Relaxed structures: Cmcm BaZnOS(010) on Fd-3m Si(111)

5 cells of BaZnOS(010) on 10 of Si(111), with [20-1] along [2-31]; the film is strained by +4.5% and +2.1% in the plane and −2.5% along its normal. The learned potential PET-MAD placed the film on the substrate, for up to three pairs of terminations. DFT then relaxed up to 6 Å on each side of the interface, with the rest of the substrate held and the rest of the film rigid, and the same atoms of each slab alone.

The interface (30 Ba, 10 H, 30 O, 30 S, 160 Si and 30 Zn atoms), relaxed in r2SCAN+rVV10:
290
Lattice="-1.9202 9.9774 0 -11.5209 -6.6516 0 0 0 57.6" pbc="T T F"
H -11.509 -6.646 7.033
H -9.589 -3.32 7.033
H -5.749 -3.32 7.033
H -11.509 0.006 7.033
H -7.669 0.006 7.033
H -3.829 0.006 7.033
H -9.589 3.332 7.033
H -5.749 3.332 7.033
H -1.909 3.332 7.033
H -3.829 6.657 7.033
Si -11.512 -6.648 8.527
Si -9.592 -3.322 8.527
Si -5.752 -3.322 8.527
Si -11.512 0.004 8.527
Si -7.672 0.004 8.527
Si -3.832 0.004 8.527
Si -9.592 3.33 8.527
Si -5.752 3.33 8.527
Si -1.911 3.33 8.527
Si -3.832 6.656 8.527
Si -11.513 -2.215 9.283
Si -7.673 -2.215 9.283
Si -9.593 1.111 9.283
Si -5.753 1.111 9.283
Si -1.913 1.111 9.283
Si -11.513 4.437 9.283
Si -7.673 4.437 9.283
Si -3.833 4.437 9.283
Si -5.753 7.763 9.283
Si -1.913 7.763 9.283
Si -11.512 -2.214 11.632
Si -7.671 -2.214 11.632
Si -9.591 1.112 11.632
Si -5.751 1.112 11.632
Si -1.911 1.112 11.632
Si -11.512 4.438 11.632
Si -7.671 4.438 11.632
Si -3.831 4.438 11.632
Si -5.751 7.764 11.632
Si -1.911 7.764 11.632
Si -11.511 -4.431 12.412
Si -9.591 -1.106 12.412
Si -5.751 -1.106 12.412
Si -11.511 2.22 12.412
Si -7.671 2.22 12.412
Si -3.831 2.22 12.412
Si -9.591 5.546 12.412
Si -5.751 5.546 12.412
Si -1.911 5.546 12.412
Si -3.831 8.872 12.412
Si -11.521 -4.434 14.758
Si -7.681 -4.434 14.758
Si -9.601 -1.109 14.758
Si -5.76 -1.109 14.758
Si -1.92 -1.109 14.758
Si -11.521 2.217 14.758
Si -7.681 2.217 14.758
Si -3.84 2.217 14.758
Si -5.76 5.543 14.758
Si -1.92 5.543 14.758
Si -9.601 -3.326 15.542
Si -5.76 -3.326 15.542
Si -11.521 0 15.542
Si -7.681 0 15.542
Si -3.84 0 15.542
Si 0 0 15.542
Si -9.601 3.326 15.542
Si -5.76 3.326 15.542
Si -1.92 3.326 15.542
Si -3.84 6.652 15.542
Si -9.601 -3.326 17.894
Si -5.76 -3.326 17.894
Si -11.521 0 17.894
Si -7.681 0 17.894
Si -3.84 0 17.894
Si 0 0 17.894
Si -9.601 3.326 17.894
Si -5.76 3.326 17.894
Si -1.92 3.326 17.894
Si -3.84 6.652 17.894
Si -9.601 -5.543 18.678
Si -11.521 -2.217 18.678
Si -7.681 -2.217 18.678
Si -3.84 -2.217 18.678
Si -9.601 1.109 18.678
Si -5.76 1.109 18.678
Si -1.92 1.109 18.678
Si -7.681 4.434 18.678
Si -3.84 4.434 18.678
Si -1.92 7.76 18.678
Si -9.601 -5.543 21.029
Si -11.521 -2.217 21.029
Si -7.681 -2.217 21.029
Si -3.84 -2.217 21.029
Si -9.601 1.109 21.029
Si -5.76 1.109 21.029
Si -1.92 1.109 21.029
Si -7.681 4.434 21.029
Si -3.84 4.434 21.029
Si -1.92 7.76 21.029
Si -11.521 -4.434 21.813
Si -7.681 -4.434 21.813
Si -9.601 -1.109 21.813
Si -5.76 -1.109 21.813
Si -1.92 -1.109 21.813
Si -11.521 2.217 21.813
Si -7.681 2.217 21.813
Si -3.84 2.217 21.813
Si -5.76 5.543 21.813
Si -1.92 5.543 21.813
Si -11.521 -4.434 24.165
Si -7.681 -4.434 24.165
Si -9.601 -1.109 24.165
Si -5.76 -1.109 24.165
Si -1.92 -1.109 24.165
Si -11.521 2.217 24.165
Si -7.681 2.217 24.165
Si -3.84 2.217 24.165
Si -5.76 5.543 24.165
Si -1.92 5.543 24.165
Si -9.601 -3.326 24.949
Si -5.76 -3.326 24.949
Si -11.521 0 24.949
Si -7.681 0 24.949
Si -3.84 0 24.949
Si 0 0 24.949
Si -9.601 3.326 24.949
Si -5.76 3.326 24.949
Si -1.92 3.326 24.949
Si -3.84 6.652 24.949
Si -9.603 -3.295 27.336
Si -11.512 0.029 27.281
Si -7.669 -0.037 27.326
Si -3.812 -0.005 27.305
Si -0.026 0.019 27.29
Si -9.619 3.333 27.305
Si -5.774 3.312 27.295
Si -1.943 3.329 27.314
Si -7.682 6.63 27.318
Si -3.838 6.627 27.27
Si -5.739 7.737 28.039
Si -1.934 7.769 28.006
Si -9.639 -5.524 28.072
Si -11.556 -2.176 28.07
Si -9.578 1.115 28.07
Si -5.739 1.087 28.059
Si -7.693 4.407 28.113
Si -3.873 4.428 28.095
Si -7.65 -2.253 28.21
Si -1.916 1.124 28.154
Si -1.885 7.847 30.32
Si -11.527 -2.074 30.418
Si -9.637 1.077 30.404
Si -5.635 1.124 30.4
Si -11.615 4.348 30.422
Si -3.976 4.422 30.444
Si -5.67 7.668 30.362
Si -7.611 4.411 30.492
Si -2 1.163 30.555
Si -7.7 -2.228 30.658
Si -11.547 -4.29 31.136
Si -5.588 -1.115 31.145
Si -7.637 2.106 31.08
Si -2.067 5.635 31.057
Si -9.657 5.372 31.164
Si -3.794 8.855 31.234
Si -11.524 2.166 31.301
Si -9.639 -1.056 31.371
Si -3.876 2.291 31.456
Si -5.805 5.579 31.456
S -4.679 -1.021 33.187
S -2.548 6.007 33.233
S -11.49 -3.635 33.345
S -7.378 1.723 33.3
S -9.96 4.585 33.326
Zn -3.796 8.083 33.508
Ba -2.347 1.182 34.227
Ba -5.06 3.974 34.329
Ba -12.179 1.91 34.417
Ba -6.014 -3.411 34.52
Ba -9.276 -0.81 34.532
Zn -5.853 0.363 34.482
Zn -1.254 4.665 34.495
Zn -9.754 -4.469 34.561
Zn -8.763 2.973 34.565
O -3.399 8.738 35.328
O -11.721 -0.807 35.678
O -4.675 1.411 35.654
O -9.847 1.747 35.707
O -2.521 3.687 35.667
O -10.628 -5.723 35.797
O -8.881 -3.21 35.788
O -6.773 -0.863 35.775
O -7.69 3.979 35.844
O -5.601 6.293 35.797
Zn -0.46 -0.139 36.728
Ba -4.101 -1.219 36.927
Zn -3.561 2.523 36.892
Ba -3.096 6.184 36.864
Zn -7.772 -2.096 36.987
Zn -10.868 0.493 36.955
Zn -6.588 5.141 37.004
Ba -11.391 -3.173 37.12
Ba -7.178 1.557 37.134
Ba -10.247 4.183 37.159
S -2.022 1.097 37.956
S -12.497 1.754 38.028
S -6.238 -3.441 38.121
S -9.314 -0.771 38.16
S -5.045 3.815 38.153
S -9.9 -4.497 39.576
S -5.676 0.159 39.576
S -8.748 2.82 39.576
S -1.452 4.816 39.576
S -4.524 7.476 39.576
Ba -7.787 -2.169 40.629
Ba -0.491 -0.173 40.629
Ba -10.86 0.492 40.629
Ba -3.563 2.487 40.629
Ba -6.635 5.148 40.629
Zn -11.436 -3.166 40.757
Zn -4.139 -1.17 40.757
Zn -7.211 1.491 40.757
Zn -10.284 4.151 40.757
Zn -2.987 6.147 40.757
O -5.196 -2.336 41.97
O -10.379 -2.006 41.973
O -3.082 -0.01 41.973
O -8.268 0.325 41.97
O -0.971 2.321 41.97
O -6.154 2.651 41.973
O -11.34 2.986 41.97
O -4.043 4.981 41.97
O -9.226 5.311 41.973
O -1.93 7.307 41.973
Zn -6.251 -3.498 43.184
Zn -9.323 -0.838 43.184
Zn -2.027 1.158 43.184
Zn -12.396 1.823 43.184
Zn -5.099 3.818 43.184
Ba -9.899 -4.498 43.313
Ba -5.675 0.158 43.313
Ba -8.747 2.819 43.313
Ba -1.45 4.814 43.313
Ba -4.523 7.475 43.313
S -7.788 -2.168 44.367
S -0.491 -0.173 44.367
S -10.86 0.492 44.367
S -3.564 2.488 44.367
S -6.636 5.148 44.367
S -11.436 -3.166 45.836
S -4.14 -1.171 45.836
S -7.212 1.49 45.836
S -10.284 4.15 45.836
S -2.988 6.146 45.836
Ba -6.25 -3.496 46.925
Ba -9.322 -0.835 46.925
Ba -2.025 1.16 46.925
Ba -12.394 1.825 46.925
Ba -5.098 3.821 46.925
Zn -9.901 -4.497 46.977
Zn -5.677 0.159 46.977
Zn -8.749 2.819 46.977
Zn -1.453 4.815 46.977
Zn -4.525 7.475 46.977
O -10.935 -5.633 48.227
O -8.879 -3.371 48.242
O -6.711 -0.977 48.227
O -11.951 -0.71 48.242
O -4.654 1.285 48.242
O -9.783 1.683 48.227
O -2.487 3.679 48.227
O -7.726 3.946 48.242
O -5.559 6.339 48.227
O -3.502 8.602 48.242
Ba -11.433 -3.171 49.463
Zn -7.793 -2.169 49.472
Ba -4.136 -1.175 49.463
Zn -0.496 -0.173 49.472
Zn -10.865 0.492 49.472
Ba -7.208 1.485 49.463
Zn -3.568 2.487 49.472
Ba -10.28 4.146 49.463
Zn -6.64 5.148 49.472
Ba -2.984 6.141 49.463
S -6.254 -3.497 50.561
S -9.326 -0.836 50.561
S -2.03 1.159 50.561
S -12.399 1.825 50.561
S -5.102 3.82 50.561

The strained slab of Cmcm BaZnOS(010) alone (30 Ba, 30 O, 30 S and 30 Zn atoms), relaxed in r2SCAN+rVV10:
120
Lattice="-1.9202 9.9774 0 -11.5209 -6.6516 0 0 0 30.24" pbc="T T F"
S -11.438 -3.167 6.537
S -4.142 -1.171 6.536
S -7.215 1.489 6.538
S -10.286 4.151 6.535
S -2.989 6.147 6.537
Zn -9.902 -4.497 7.614
Ba -6.252 -3.501 7.629
Ba -9.325 -0.841 7.631
Zn -5.678 0.158 7.614
Ba -2.028 1.155 7.63
Ba -12.395 1.823 7.629
Zn -8.751 2.82 7.614
Ba -5.1 3.817 7.63
Zn -1.454 4.815 7.614
Zn -4.526 7.476 7.613
O -10.989 -5.699 8.857
O -8.817 -3.299 8.86
O -6.765 -1.042 8.857
O -11.889 -0.638 8.86
O -4.593 1.357 8.86
O -9.839 1.621 8.858
O -2.542 3.615 8.857
O -7.664 4.019 8.858
O -5.613 6.276 8.857
O -3.442 8.675 8.86
Zn -7.789 -2.17 10.121
Zn -0.493 -0.174 10.121
Zn -10.862 0.492 10.121
Zn -3.566 2.487 10.121
Zn -6.638 5.148 10.121
Ba -11.438 -3.166 10.167
Ba -4.141 -1.17 10.167
Ba -7.213 1.49 10.166
Ba -10.286 4.151 10.168
Ba -2.989 6.147 10.167
S -6.253 -3.499 11.269
S -9.325 -0.838 11.268
S -2.029 1.158 11.268
S -12.399 1.822 11.269
S -5.102 3.818 11.268
S -9.902 -4.498 12.717
S -5.678 0.158 12.717
S -8.75 2.819 12.717
S -1.454 4.815 12.717
S -4.526 7.475 12.717
Ba -7.79 -2.17 13.77
Ba -0.493 -0.174 13.77
Ba -10.862 0.491 13.77
Ba -3.566 2.487 13.77
Ba -6.638 5.147 13.77
Zn -11.438 -3.166 13.898
Zn -4.141 -1.171 13.898
Zn -7.214 1.49 13.898
Zn -10.286 4.15 13.898
Zn -2.989 6.146 13.898
O -5.198 -2.336 15.111
O -10.381 -2.006 15.115
O -3.084 -0.011 15.115
O -8.27 0.324 15.111
O -0.974 2.32 15.111
O -6.157 2.65 15.115
O -11.342 2.985 15.111
O -4.046 4.98 15.111
O -9.229 5.31 15.115
O -1.932 7.306 15.115
Zn -6.254 -3.499 16.325
Zn -9.326 -0.839 16.325
Zn -2.029 1.157 16.325
Zn -12.398 1.822 16.325
Zn -5.101 3.817 16.325
Ba -9.901 -4.499 16.454
Ba -5.677 0.157 16.454
Ba -8.749 2.818 16.454
Ba -1.453 4.813 16.454
Ba -4.525 7.474 16.454
S -7.79 -2.169 17.508
S -0.494 -0.174 17.508
S -10.863 0.491 17.508
S -3.566 2.487 17.508
S -6.638 5.147 17.508
S -11.439 -3.167 18.977
S -4.142 -1.172 18.977
S -7.214 1.489 18.977
S -10.287 4.15 18.977
S -2.99 6.145 18.977
Zn -9.904 -4.498 20.119
Ba -6.252 -3.497 20.067
Ba -9.324 -0.836 20.067
Zn -5.679 0.158 20.119
Ba -2.028 1.159 20.067
Ba -12.396 1.825 20.067
Zn -8.752 2.818 20.119
Ba -5.1 3.82 20.067
Zn -1.455 4.814 20.119
Zn -4.527 7.475 20.119
O -10.938 -5.634 21.368
O -8.881 -3.372 21.383
O -6.714 -0.978 21.368
O -11.953 -0.711 21.383
O -4.657 1.284 21.383
O -9.786 1.682 21.368
O -2.489 3.678 21.368
O -7.729 3.945 21.383
O -5.561 6.338 21.368
O -3.505 8.601 21.383
Ba -11.435 -3.172 22.605
Zn -7.795 -2.17 22.614
Ba -4.138 -1.176 22.605
Zn -0.498 -0.174 22.614
Zn -10.867 0.491 22.614
Ba -7.211 1.484 22.605
Zn -3.571 2.486 22.614
Ba -10.283 4.145 22.605
Zn -6.643 5.147 22.614
Ba -2.986 6.141 22.605
S -6.256 -3.498 23.702
S -9.329 -0.837 23.702
S -2.032 1.158 23.702
S -12.401 1.824 23.702
S -5.104 3.819 23.702
